Relaxed structures: P63/mmc YCuO2(11-22) on Pm-3m BaSnO3(110)

1 cell of YCuO2(11-22) on 3 of BaSnO3(110), with [1-100] along [1-10]; the film is strained by +4.1% and −4.3% in the plane and −0.5% along its normal. The learned potential PET-MAD placed the film on the substrate, for up to three pairs of terminations. DFT then relaxed up to 6 Å on each side of the interface, with the rest of the substrate held and the rest of the film rigid, and the same atoms of each slab alone.

The interface (21 Ba, 22 Cu, 107 O, 21 Sn and 22 Y atoms), relaxed in r2SCAN+rVV10:
193
Lattice="0 5.8312 0 -12.3698 0 0 0 0 51.84" pbc="T T F"
O -10.307 4.471 6.515
O -6.184 4.471 6.515
O -2.061 4.471 6.515
Ba -8.245 5.684 7.524
Ba -4.122 5.684 7.524
Ba 0.001 5.684 7.524
O -8.245 2.621 7.668
O -4.122 2.621 7.668
O 0.001 2.621 7.668
Sn -10.307 2.974 7.765
Sn -6.183 2.974 7.765
Sn -2.06 2.974 7.765
O -10.308 1.304 8.963
O -6.185 1.304 8.963
O -2.061 1.304 8.963
O -10.312 4.23 9.336
O -6.188 4.23 9.336
O -2.065 4.23 9.336
O -8.247 0.017 10.595
O -4.124 0.017 10.595
O -0.001 0.017 10.595
Ba -8.249 2.889 10.645
Ba -4.126 2.889 10.645
Ba -0.003 2.889 10.645
Sn -10.309 5.826 10.599
Sn -6.185 5.826 10.599
Sn -2.062 5.826 10.599
O -10.308 1.458 12.068
O -6.185 1.458 12.068
O -2.062 1.458 12.068
O -10.308 4.373 12.068
O -6.185 4.373 12.068
O -2.062 4.373 12.068
Ba -8.246 0 13.525
Ba -4.123 0 13.525
Ba 0 0 13.525
Sn -10.308 2.916 13.525
O -8.246 2.916 13.525
Sn -6.185 2.916 13.525
O -4.123 2.916 13.525
Sn -2.062 2.916 13.525
O 0 2.916 13.525
O -10.308 1.458 14.983
O -6.185 1.458 14.983
O -2.062 1.458 14.983
O -10.308 4.373 14.983
O -6.185 4.373 14.983
O -2.062 4.373 14.983
Sn -10.308 0 16.441
O -8.246 0 16.441
Sn -6.185 0 16.441
O -4.123 0 16.441
Sn -2.062 0 16.441
O 0 0 16.441
Ba -8.246 2.916 16.441
Ba -4.123 2.916 16.441
Ba 0 2.916 16.441
O -10.308 1.458 17.899
O -6.185 1.458 17.899
O -2.062 1.458 17.899
O -10.308 4.373 17.899
O -6.185 4.373 17.899
O -2.062 4.373 17.899
Ba -8.246 0 19.357
Ba -4.123 0 19.357
Ba 0 0 19.357
Sn -10.308 2.916 19.357
O -8.246 2.916 19.357
Sn -6.185 2.916 19.357
O -4.123 2.916 19.357
Sn -2.062 2.916 19.357
O 0 2.916 19.357
O -10.308 1.458 20.814
O -6.185 1.458 20.814
O -2.062 1.458 20.814
O -10.308 4.373 20.814
O -6.185 4.373 20.814
O -2.062 4.373 20.814
O -8.257 0.01 22.29
O -4.095 0.011 22.295
Sn -2.046 0.009 22.274
O -0.014 0.017 22.25
Ba -12.35 2.916 22.266
Ba -8.233 2.911 22.257
Ba -4.152 2.906 22.258
Sn -10.316 5.822 22.262
Sn -6.195 5.829 22.274
O -10.377 4.281 23.582
O -6.123 4.273 23.578
O -10.352 1.381 23.816
O -6.165 1.38 23.805
O -2.017 1.449 23.8
O -2.032 4.456 23.862
O -8.241 2.954 24.999
Ba -4.17 0.001 25.073
O -4.126 2.784 25.11
Ba -12.289 0.06 25.233
Sn -10.256 2.939 25.172
Sn -2.094 2.929 25.197
Sn -6.188 2.977 25.215
Ba -8.313 5.761 25.161
O -12.365 2.809 25.331
O -10.458 4.528 26.334
O -6.095 4.681 26.269
O -6.477 1.754 26.817
O -10.225 1.746 26.991
O -1.98 3.308 27.111
Cu -8.335 2.048 27.379
Y -12.021 3.431 27.678
O -0.302 5.521 27.983
Y -6.061 0.028 28.106
Cu -2.114 5.391 28.35
O -3.955 5.298 28.719
Cu -8.411 4.049 28.902
Y -10.798 0.452 29.003
O -6.646 4.032 29.004
O -10.197 4.19 28.98
Y -4.692 3.189 29.271
O -12.019 2.247 29.576
O -5.776 1.347 29.877
Cu -1.366 2.146 30.123
Cu -7.589 1.527 30.182
O -9.356 1.393 30.53
O -3.116 2.272 30.555
Y -4.096 0.296 30.932
Y -10.562 3.292 30.962
O -11.342 5.373 31.238
O -5.074 4.149 31.284
Cu -6.906 4.125 31.734
Cu -0.717 5.34 31.737
O -8.706 4.169 32.198
O -2.473 5.217 32.237
Y -9.676 0.321 32.576
Y -3.49 3.239 32.579
O -4.542 1.261 32.912
O -10.729 2.275 32.91
Cu -6.312 1.278 33.414
Cu -0.129 2.285 33.414
O -8.083 1.282 33.917
O -1.898 2.3 33.918
Y -9.133 3.237 34.248
Y -2.947 0.324 34.251
O -3.999 4.177 34.584
O -10.186 5.191 34.581
Cu -5.769 4.194 35.086
Cu -11.956 5.2 35.085
O -7.54 4.198 35.588
O -1.355 5.216 35.59
Y -8.59 0.321 35.919
Y -2.405 3.239 35.922
O -3.457 1.261 36.255
O -9.644 2.275 36.253
Cu -5.227 1.278 36.757
Cu -11.413 2.285 36.756
O -6.997 1.282 37.26
O -0.813 2.3 37.261
Y -1.862 0.324 37.593
Y -8.048 3.237 37.591
O -2.914 4.177 37.926
O -9.101 5.191 37.924
Cu -4.684 4.194 38.428
Cu -10.871 5.2 38.428
O -6.455 4.198 38.931
O -0.27 5.216 38.932
Y -7.505 0.321 39.262
Y -1.319 3.239 39.265
O -2.371 1.261 39.598
O -8.559 2.275 39.596
Cu -10.316 2.254 40.023
Cu -4.143 1.283 40.057
O -5.898 1.275 40.55
O -12.074 2.237 40.524
Y -6.926 3.232 40.911
Y -0.818 0.316 40.974
O -1.708 4.143 41.32
O -7.914 5.208 41.278
Cu -3.491 4.101 41.741
Cu -9.673 5.176 41.79
O -5.249 4.147 42.23
O -11.476 5.245 42.235
Y -12.303 3.193 42.446
Y -6.24 0.317 42.653
O -1.072 1.329 43.017
O -7.276 2.304 42.972
Cu -2.884 1.389 43.281
Cu -9.038 2.515 43.424
O -4.623 1.416 43.725
O -10.807 2.402 43.733
Y -5.74 3.228 44.141
Y -11.476 0.47 44.204
O -6.785 5.06 44.481
Cu -8.576 5.079 44.81
O -10.252 5.228 45.364

The strained slab of P63/mmc YCuO2(11-22) alone (22 Cu, 44 O and 22 Y atoms), relaxed in r2SCAN+rVV10:
88
Lattice="0 5.8312 0 -12.3698 0 0 0 0 32" pbc="T T F"
O -6.963 1.285 6.579
Cu -8.654 1.388 7.109
O -10.446 1.412 7.452
Y -5.783 0.167 7.726
Y -11.493 3.233 7.769
O -6.441 4.065 8.198
O -0.25 5.036 8.22
Cu -8.202 3.973 8.535
Cu -1.997 5.063 8.627
O -9.973 4.16 8.945
O -3.805 5.123 8.899
Y -10.995 0.32 9.263
Y -4.967 3.28 9.51
O -5.762 1.215 9.696
O -11.995 2.316 9.685
Cu -7.574 1.298 10.101
Cu -1.383 2.367 10.166
O -9.323 1.264 10.631
O -3.159 2.341 10.591
Y -4.037 0.324 10.935
Y -10.328 3.235 11
O -5.16 4.241 11.438
O -11.325 5.205 11.388
Cu -6.926 4.21 11.907
Cu -0.715 5.186 11.853
O -8.696 4.164 12.31
O -2.49 5.211 12.3
Y -9.684 0.32 12.653
Y -3.498 3.238 12.656
O -4.55 1.26 12.989
O -10.737 2.273 12.987
Cu -6.32 1.277 13.491
Cu -0.137 2.283 13.491
O -8.091 1.281 13.994
O -1.906 2.299 13.995
Y -2.955 0.322 14.327
Y -9.141 3.235 14.325
O -4.007 4.175 14.661
O -10.194 5.189 14.658
Cu -5.777 4.192 15.162
Cu -11.964 5.199 15.162
O -7.548 4.196 15.665
O -1.363 5.214 15.666
Y -8.598 0.32 15.996
Y -2.412 3.238 15.999
O -3.464 1.26 16.332
O -9.652 2.273 16.33
Cu -5.234 1.277 16.834
Cu -11.421 2.283 16.833
O -7.005 1.281 17.336
O -0.821 2.299 17.338
Y -1.87 0.322 17.67
Y -8.056 3.235 17.667
O -2.922 4.175 18.003
O -9.109 5.189 18.001
Cu -4.692 4.192 18.505
Cu -10.879 5.199 18.505
O -6.463 4.196 19.008
O -0.278 5.214 19.009
Y -7.513 0.32 19.339
Y -1.327 3.238 19.342
O -2.379 1.26 19.675
O -8.566 2.273 19.672
Cu -4.151 1.282 20.134
Cu -10.324 2.252 20.1
O -5.906 1.274 20.627
O -12.082 2.236 20.601
Y -6.934 3.23 20.988
Y -0.826 0.315 21.051
O -1.716 4.141 21.397
O -7.922 5.206 21.355
Cu -3.499 4.099 21.818
Cu -9.681 5.175 21.867
O -5.257 4.146 22.307
O -11.484 5.244 22.312
Y -12.311 3.191 22.522
Y -6.248 0.315 22.73
O -7.284 2.302 23.049
O -1.08 1.327 23.094
Cu -2.892 1.388 23.358
Cu -9.046 2.514 23.501
O -4.631 1.415 23.802
O -10.815 2.401 23.81
Y -5.748 3.226 24.218
Y -11.484 0.469 24.281
O -6.793 5.059 24.558
Cu -8.584 5.077 24.887
O -10.26 5.227 25.441
